Relaxed structures from a DFT study of the gas-phase ligand exchange MoO2Cl2 + BH3 → MoH(O)2Cl + BH2Cl

They can include metastable forms and fragments. Learned potentials proposed many of the starting structures.

An intermediate (1 B, 2 Cl, 3 H, 1 Mo and 2 O atoms, singlet), relaxed in ωB97X-D3(BJ):
9
pbc="F F F"
Mo 0.606 0.864 -0.472
Cl 1.264 2.793 0.541
Cl -0.852 1.958 -1.833
O 2.024 0.319 -1.086
O -0.399 -0.7 -0.332
B -0.944 -1.658 0.458
H -0.592 -1.735 1.602
H -1.755 -2.388 -0.039
H 0.65 0.548 1.161

An intermediate (1 B, 2 Cl, 3 H, 1 Mo and 2 O atoms, singlet), relaxed in ωB97X-D3(BJ):
9
pbc="F F F"
Mo 0.759 0.408 0.739
Cl 0.438 1.158 2.86
Cl -1.632 -0.004 0.651
O 1.865 -0.821 0.87
O 1.472 1.67 -0.067
B -0.919 -0.555 -1.053
H -0.99 -1.743 -1.141
H 0.337 -0.288 -0.956
H -1.329 0.176 -1.903
